Relaxed structures from a DFT study of SiOH adsorbed on Mo(110)

They can include metastable forms and reference structures, such as a clean host or a free molecule. Learned potentials proposed many of the starting structures, and made any amorphous part.

A slab (HMo64OSi), relaxed in rev-vdW-DF2 with the first 32 atoms held:
67
Lattice="10.9074 0 0 -3.6358 10.2836 0 0 0 22.5" pbc="T T F"
Mo 0 0 6
Mo 2.727 0 6
Mo 5.454 0 6
Mo 8.181 0 6
Mo -0.909 2.571 6
Mo 1.818 2.571 6
Mo 4.545 2.571 6
Mo 7.272 2.571 6
Mo -1.818 5.142 6
Mo 0.909 5.142 6
Mo 3.636 5.142 6
Mo 6.363 5.142 6
Mo -2.727 7.713 6
Mo 0 7.713 6
Mo 2.727 7.713 6
Mo 5.454 7.713 6
Mo 0.909 1.285 8.226
Mo 3.636 1.285 8.226
Mo 6.363 1.285 8.226
Mo 9.089 1.285 8.226
Mo 0 3.856 8.226
Mo 2.727 3.856 8.226
Mo 5.454 3.856 8.226
Mo 8.181 3.856 8.226
Mo -0.909 6.427 8.226
Mo 1.818 6.427 8.226
Mo 4.545 6.427 8.226
Mo 7.272 6.427 8.226
Mo -1.818 8.998 8.226
Mo 0.909 8.998 8.226
Mo 3.636 8.998 8.226
Mo 6.363 8.998 8.226
Mo 4.526 2.544 10.426
Mo -2.708 7.739 10.427
Mo 2.727 0 10.46
Mo 8.181 0 10.458
Mo 10.903 0.008 10.464
Mo 1.81 2.573 10.465
Mo 7.269 2.568 10.469
Mo 9.985 2.58 10.473
Mo -1.816 5.145 10.469
Mo 0.909 5.142 10.458
Mo 3.634 5.139 10.469
Mo 6.362 5.142 10.454
Mo 0.009 7.711 10.464
Mo 2.74 7.704 10.473
Mo 5.456 7.715 10.469
Mo 1.823 10.277 10.465
Mo 0.919 1.278 12.601
Mo 3.636 1.286 12.588
Mo 6.384 1.269 12.607
Mo 9.079 1.298 12.606
Mo 5.414 3.8 12.596
Mo -0.015 3.863 12.606
Mo 2.704 3.871 12.607
Mo -0.885 6.413 12.607
Mo 1.833 6.422 12.606
Mo 7.313 6.486 12.595
Mo -1.819 8.997 12.589
Mo 0.898 9.005 12.601
Mo 3.647 8.986 12.606
Mo 6.341 9.016 12.607
Mo 8.161 3.873 12.682
Mo 4.566 6.414 12.682
Si 6.358 5.139 14.418
O 6.332 5.109 16.072
H 6.821 5.808 16.537

A slab (HMo64OSi), relaxed in rev-vdW-DF2 with the first 32 atoms held:
67
Lattice="10.9074 0 0 -3.6358 10.2836 0 0 0 22.5" pbc="T T F"
Mo 0 0 6
Mo 2.727 0 6
Mo 5.454 0 6
Mo 8.181 0 6
Mo -0.909 2.571 6
Mo 1.818 2.571 6
Mo 4.545 2.571 6
Mo 7.272 2.571 6
Mo -1.818 5.142 6
Mo 0.909 5.142 6
Mo 3.636 5.142 6
Mo 6.363 5.142 6
Mo -2.727 7.713 6
Mo 0 7.713 6
Mo 2.727 7.713 6
Mo 5.454 7.713 6
Mo 0.909 1.285 8.226
Mo 3.636 1.285 8.226
Mo 6.363 1.285 8.226
Mo 9.089 1.285 8.226
Mo 0 3.856 8.226
Mo 2.727 3.856 8.226
Mo 5.454 3.856 8.226
Mo 8.181 3.856 8.226
Mo -0.909 6.427 8.226
Mo 1.818 6.427 8.226
Mo 4.545 6.427 8.226
Mo 7.272 6.427 8.226
Mo -1.818 8.998 8.226
Mo 0.909 8.998 8.226
Mo 3.636 8.998 8.226
Mo 6.363 8.998 8.226
Mo 1.841 2.593 10.428
Mo 5.441 7.684 10.429
Mo 2.728 0 10.468
Mo 5.455 0 10.457
Mo 10.902 0.004 10.462
Mo -0.903 2.57 10.476
Mo 4.551 2.568 10.461
Mo 7.283 2.563 10.467
Mo -1.818 5.14 10.457
Mo 0.903 5.145 10.466
Mo 3.636 5.141 10.464
Mo 6.367 5.136 10.462
Mo -2.727 7.712 10.468
Mo -0.014 7.722 10.473
Mo 2.721 7.715 10.464
Mo 4.548 10.279 10.476
Mo 0.968 1.337 12.583
Mo 3.666 1.28 12.604
Mo 6.348 1.278 12.606
Mo -0.011 3.875 12.607
Mo 2.725 3.859 12.589
Mo 5.45 3.858 12.596
Mo 8.179 3.871 12.608
Mo -0.915 6.436 12.605
Mo 1.831 6.421 12.603
Mo 4.541 6.431 12.591
Mo 7.288 6.397 12.604
Mo 6.331 8.921 12.587
Mo 0.899 9.001 12.606
Mo 3.616 9.002 12.607
Mo 9.037 1.322 12.693
Mo -1.814 8.993 12.672
Si 10.693 0.165 14.383
O 9.413 1.099 15.122
H 8.674 0.569 15.482
